Relaxed structures: Pb(111) on SnO2-ended BaSnO3(001) (cubic perovskite structure)

The metal film is strained to fit the substrate, and the learned potential PET-MAD placed it. DFT then relaxed the substrate's upper half and the film's two nearest planes, with the rest of the film rigid.

The interface (14 Ba, 42 O, 44 Pb and 14 Sn atoms), relaxed in r2SCAN+rVV10:
114
Lattice="4.1183 4.1183 0 -12.3549 16.4732 0 0 0 28.7338" pbc="T T F"
O 2.059 2.059 5.5
O -2.059 6.178 5.5
O 2.059 6.178 5.5
O -6.177 10.296 5.5
O -2.059 10.296 5.5
O -10.296 14.414 5.5
O -6.177 14.414 5.5
Ba 0 0 5.596
Ba 0 4.118 5.596
Ba -4.118 8.236 5.596
Ba 0 8.236 5.596
Ba -8.236 12.355 5.596
Ba -4.118 12.355 5.596
Ba -8.236 16.473 5.596
O 0 2.059 7.538
Sn 2.059 2.059 7.538
O -2.059 4.118 7.538
O 2.059 4.118 7.538
O -4.118 6.177 7.538
Sn -2.059 6.177 7.538
O 0 6.177 7.538
Sn 2.059 6.177 7.538
O -6.178 8.237 7.538
O -2.059 8.237 7.538
Sn -6.178 10.296 7.538
O -4.118 10.296 7.538
Sn -2.059 10.296 7.538
O -6.178 12.355 7.538
Sn -10.296 14.414 7.538
O -8.237 14.414 7.538
Sn -6.178 14.414 7.538
O -4.118 14.414 7.538
O -10.296 16.473 7.538
O -6.178 16.473 7.538
O -8.237 18.532 7.538
O 1.995 2.001 9.624
Ba 0.006 4.121 9.646
O -1.987 6.248 9.62
O 2.057 6.169 9.61
Ba -4.114 8.239 9.646
Ba -0.002 8.232 9.636
O -6.222 10.23 9.624
O -2.085 10.293 9.615
Ba -8.244 12.362 9.645
Ba -4.121 12.372 9.636
O -6.115 14.438 9.608
O -10.277 14.47 9.607
Ba -12.338 16.472 9.634
Ba -8.23 16.469 9.645
O -2.081 4.1 11.535
O -4.133 6.154 11.524
O -6.164 12.377 11.538
O -8.21 18.558 11.545
O 2.123 4.149 11.588
Sn 2.066 6.184 11.642
Sn -2.049 10.304 11.647
O -4.087 10.387 11.649
Sn -10.292 14.384 11.647
O -8.254 14.395 11.607
Sn -6.212 14.414 11.649
O -6.199 16.456 11.635
Sn -2.102 6.133 11.661
Sn -6.139 10.347 11.656
Sn -10.24 18.578 11.658
O 0.036 2.148 11.849
O -6.07 8.274 11.842
O -0.022 6.137 11.861
O -2.101 8.216 11.857
O -4.113 14.43 11.881
O -10.262 16.484 11.885
Pb -0.218 2.604 14.27
Pb 0.315 5.977 14.329
Pb -5.571 7.978 14.275
Pb -2.181 8.509 14.326
Pb -4.054 14.619 14.309
Pb -10.028 16.489 14.301
Pb -4.736 11.278 14.438
Pb 3.103 3.426 14.504
Pb -6.694 17.17 14.546
Pb -3.013 5.157 14.633
Pb -7.466 13.822 14.572
Pb 1.357 4.186 17.325
Pb -3.988 9.545 17.311
Pb -6.531 12.054 17.319
Pb -9.201 14.648 17.337
Pb -5.893 15.459 17.345
Pb -8.472 18.126 17.317
Pb 0.544 0.9 17.38
Pb -2.098 3.478 17.363
Pb -1.364 6.815 17.356
Pb -0.584 10.211 17.36
Pb -3.159 12.834 17.374
Pb 2.074 2.381 20.138
Pb -0.547 5.002 20.138
Pb 2.822 5.751 20.138
Pb -3.168 7.623 20.138
Pb 0.202 8.372 20.138
Pb -5.789 10.244 20.138
Pb -2.419 10.992 20.138
Pb -8.409 12.864 20.138
Pb -5.04 13.613 20.138
Pb -11.03 15.485 20.138
Pb -7.661 16.234 20.138
Pb 0.077 3.005 22.998
Pb 3.446 3.754 22.998
Pb -2.544 5.626 22.998
Pb 0.826 6.375 22.998
Pb -5.165 8.247 22.998
Pb -1.795 8.996 22.998
Pb -7.785 10.868 22.998
Pb -4.416 11.616 22.998
Pb -7.037 14.237 22.998
Pb -9.657 16.858 22.998
Pb -6.288 17.607 22.998

The strained film alone (44 Pb atoms), relaxed in r2SCAN+rVV10:
44
Lattice="4.1183 4.1183 0 -12.3549 16.4732 0 0 0 28.7338" pbc="T T F"
Pb -0.176 2.719 14.569
Pb 3.198 3.461 14.568
Pb -2.789 5.349 14.564
Pb 0.58 6.111 14.586
Pb -5.43 7.964 14.572
Pb -2.039 8.745 14.593
Pb -4.689 11.341 14.556
Pb -7.292 13.952 14.579
Pb -3.915 14.697 14.555
Pb -9.918 16.585 14.554
Pb -6.547 17.328 14.58
Pb -0.574 10.206 17.248
Pb 0.557 0.85 17.259
Pb -2.073 3.469 17.254
Pb 1.307 4.219 17.263
Pb -1.32 6.836 17.273
Pb -3.942 9.467 17.259
Pb -6.553 12.085 17.265
Pb -3.193 12.838 17.263
Pb -9.173 14.706 17.265
Pb -5.808 15.458 17.265
Pb -8.429 18.077 17.265
Pb 2.074 2.381 20.138
Pb -0.547 5.002 20.138
Pb 2.822 5.751 20.138
Pb -3.168 7.623 20.138
Pb 0.202 8.372 20.138
Pb -5.789 10.244 20.138
Pb -2.419 10.992 20.138
Pb -8.409 12.864 20.138
Pb -5.04 13.613 20.138
Pb -11.03 15.485 20.138
Pb -7.661 16.234 20.138
Pb 0.077 3.005 22.998
Pb 3.446 3.754 22.998
Pb -2.544 5.626 22.998
Pb 0.826 6.375 22.998
Pb -5.165 8.247 22.998
Pb -1.795 8.996 22.998
Pb -7.785 10.868 22.998
Pb -4.416 11.616 22.998
Pb -7.037 14.237 22.998
Pb -9.657 16.858 22.998
Pb -6.288 17.607 22.998

The substrate's slab alone (14 Ba, 42 O and 14 Sn atoms), relaxed in r2SCAN+rVV10:
70
Lattice="4.1183 4.1183 0 -12.3549 16.4732 0 0 0 28.7338" pbc="T T F"
O 2.059 2.059 5.5
O -2.059 6.178 5.5
O 2.059 6.178 5.5
O -6.177 10.296 5.5
O -2.059 10.296 5.5
O -10.296 14.414 5.5
O -6.177 14.414 5.5
Ba 0 0 5.596
Ba 0 4.118 5.596
Ba -4.118 8.236 5.596
Ba 0 8.236 5.596
Ba -8.236 12.355 5.596
Ba -4.118 12.355 5.596
Ba -8.236 16.473 5.596
O 0 2.059 7.538
Sn 2.059 2.059 7.538
O -2.059 4.118 7.538
O 2.059 4.118 7.538
O -4.118 6.177 7.538
Sn -2.059 6.177 7.538
O 0 6.177 7.538
Sn 2.059 6.177 7.538
O -6.178 8.237 7.538
O -2.059 8.237 7.538
Sn -6.178 10.296 7.538
O -4.118 10.296 7.538
Sn -2.059 10.296 7.538
O -6.178 12.355 7.538
Sn -10.296 14.414 7.538
O -8.237 14.414 7.538
Sn -6.178 14.414 7.538
O -4.118 14.414 7.538
O -10.296 16.473 7.538
O -6.178 16.473 7.538
O -8.237 18.532 7.538
O 2.059 2.059 9.612
O -2.06 6.177 9.612
O 2.059 6.177 9.612
O -6.178 10.295 9.612
O -2.06 10.295 9.612
O -10.296 14.414 9.612
O -6.178 14.413 9.612
Ba 0 0 9.662
Ba 0 4.118 9.662
Ba -4.119 8.236 9.662
Ba 0 8.236 9.662
Ba -8.237 12.355 9.662
Ba -4.119 12.355 9.662
Ba -8.237 16.473 9.662
Sn 2.058 2.058 11.629
Sn -2.06 6.176 11.629
Sn 2.058 6.176 11.629
Sn -6.178 10.295 11.629
Sn -2.06 10.295 11.629
Sn -10.297 14.413 11.629
Sn -6.178 14.413 11.629
O -0.001 2.058 11.653
O -2.06 4.117 11.652
O 2.058 4.117 11.652
O -4.119 6.176 11.653
O -0.001 6.176 11.653
O -2.06 8.236 11.652
O -4.119 10.294 11.653
O -6.178 12.354 11.652
O -2.06 12.354 11.652
O -8.237 14.412 11.653
O -4.119 14.412 11.653
O -10.296 16.472 11.652
O -6.178 16.472 11.652
O -8.237 18.531 11.653

The strained film alone (44 Pb atoms), relaxed in r2SCAN+rVV10:
44
Lattice="4.1183 4.1183 0 -12.3549 16.4732 0 0 0 28.7338" pbc="T T F"
Pb -0.329 2.581 14.067
Pb 3.041 3.33 14.067
Pb -2.949 5.201 14.067
Pb 0.42 5.95 14.067
Pb -5.57 7.822 14.067
Pb -2.2 8.571 14.067
Pb -4.821 11.192 14.067
Pb -7.442 13.812 14.067
Pb -4.072 14.561 14.067
Pb -10.063 16.433 14.067
Pb -6.693 17.182 14.067
Pb 0.386 0.686 16.762
Pb -2.235 3.307 16.762
Pb 1.134 4.056 16.762
Pb -1.486 6.676 16.762
Pb -4.107 9.297 16.762
Pb -0.738 10.046 16.762
Pb -6.728 11.918 16.762
Pb -3.358 12.667 16.762
Pb -9.348 14.539 16.762
Pb -5.979 15.287 16.762
Pb -8.6 17.908 16.762
Pb 1.879 2.191 19.599
Pb -0.741 4.812 19.599
Pb 2.628 5.561 19.599
Pb -3.362 7.433 19.599
Pb 0.007 8.182 19.599
Pb -5.983 10.054 19.599
Pb -2.613 10.802 19.599
Pb -8.604 12.674 19.599
Pb -5.234 13.423 19.599
Pb -11.224 15.295 19.599
Pb -7.855 16.044 19.599
Pb -0.118 2.815 22.459
Pb 3.252 3.564 22.459
Pb -2.738 5.436 22.459
Pb 0.631 6.185 22.459
Pb -5.359 8.057 22.459
Pb -1.989 8.806 22.459
Pb -7.98 10.678 22.459
Pb -4.61 11.426 22.459
Pb -7.231 14.047 22.459
Pb -9.852 16.668 22.459
Pb -6.482 17.417 22.459
